Relaxed structures: Fm-3m Au(100) on I4/mmm Rb2CaH4(001)

5 cells of Au(100) on 2 of Rb2CaH4(001), with [031] along [1-10]; the film is strained by −3.0% and −3.0% in the plane and +4.6% along its normal. The learned potential PET-MAD placed the film on the substrate, for up to three pairs of terminations. DFT then relaxed up to 6 Å on each side of the interface, with the rest of the substrate held and the rest of the film rigid, and the same atoms of each slab alone.

The interface (Au30Ca6H24Rb12), relaxed in r2SCAN+rVV10:
72
Lattice="4.459 4.459 0 -4.459 4.459 0 0 0 46.08" pbc="T T F"
H 0 4.451 6.8
H 0 8.91 6.8
Rb -2.229 6.684 6.896
Rb 2.23 6.684 6.896
Ca -0.001 0.001 9.092
H 0.004 2.231 9.112
H -2.232 4.461 9.11
Ca -0.001 4.46 9.092
H 2.227 4.461 9.11
H 0.003 6.69 9.112
Rb -2.23 2.229 11.266
Rb 2.229 2.229 11.266
H 0 0 11.389
H 0 4.459 11.389
H -2.229 2.229 14.142
H 2.229 2.229 14.142
Rb 0 0 14.266
Rb 0 4.459 14.266
Ca -2.23 2.229 16.444
H 0 2.229 16.444
Ca 2.229 2.229 16.444
H -2.229 4.459 16.444
H 2.229 4.459 16.444
H 0 6.688 16.444
Rb 0 0 18.622
Rb 0 4.459 18.622
H -2.23 2.229 18.746
H 2.229 2.229 18.746
H 0 0 21.499
H 0 4.459 21.499
Rb -2.229 2.229 21.622
Rb 2.229 2.229 21.622
H -2.231 4.462 23.709
H -0.001 6.69 23.662
H -0.003 2.231 23.793
Ca -0.025 4.49 23.787
H 2.228 4.462 23.758
Ca 0.022 8.891 23.787
Rb 2.183 2.335 25.779
Rb 2.271 6.591 25.78
H -0.208 4.868 26.365
H 0.2 8.513 26.364
Au -0.423 5.281 28.094
Au 0.407 8.1 28.094
Au 2.222 4.463 28.565
Au 1.318 1.773 28.68
Au -1.332 2.691 28.682
Au 1.27 6.272 30.539
Au -1.278 7.112 30.534
Au -2.235 4.463 30.634
Au -0.469 0.863 30.703
Au 0.458 3.602 30.703
Au 1.347 1.79 32.777
Au -1.358 2.678 32.778
Au 2.224 4.463 32.771
Au -0.451 5.366 32.764
Au 0.438 8.021 32.764
Au -0.452 0.896 34.909
Au 0.44 3.572 34.909
Au -2.236 4.463 34.909
Au 1.331 6.247 34.909
Au -1.344 7.139 34.909
Au 1.328 1.782 37.074
Au -1.347 2.673 37.074
Au 2.22 4.457 37.074
Au -0.456 5.349 37.074
Au 0.436 8.024 37.074
Au -0.454 0.89 39.235
Au 0.438 3.565 39.235
Au -2.237 4.457 39.235
Au 1.33 6.241 39.235
Au -1.346 7.133 39.235

The strained slab of Fm-3m Au(100) alone (Au30), relaxed in r2SCAN+rVV10:
30
Lattice="4.459 4.459 0 -4.459 4.459 0 0 0 24" pbc="T T F"
Au 1.334 1.789 6.66
Au -1.341 2.682 6.66
Au 2.226 4.465 6.66
Au -0.449 5.357 6.66
Au 0.443 8.032 6.66
Au -0.452 0.899 8.79
Au 0.44 3.575 8.79
Au -2.235 4.466 8.79
Au 1.332 6.25 8.79
Au -1.343 7.142 8.79
Au 1.331 1.793 10.931
Au -1.345 2.686 10.931
Au 2.222 4.469 10.931
Au -0.453 5.361 10.93
Au 0.439 8.036 10.93
Au -0.454 0.903 13.071
Au 0.438 3.578 13.071
Au -2.237 4.47 13.071
Au 1.33 6.254 13.071
Au -1.345 7.146 13.071
Au 1.326 1.788 15.236
Au -1.349 2.68 15.236
Au 2.218 4.463 15.236
Au -0.457 5.355 15.236
Au 0.435 8.031 15.236
Au -0.455 0.897 17.398
Au 0.437 3.572 17.398
Au -2.239 4.464 17.398
Au 1.328 6.247 17.398
Au -1.347 7.139 17.398
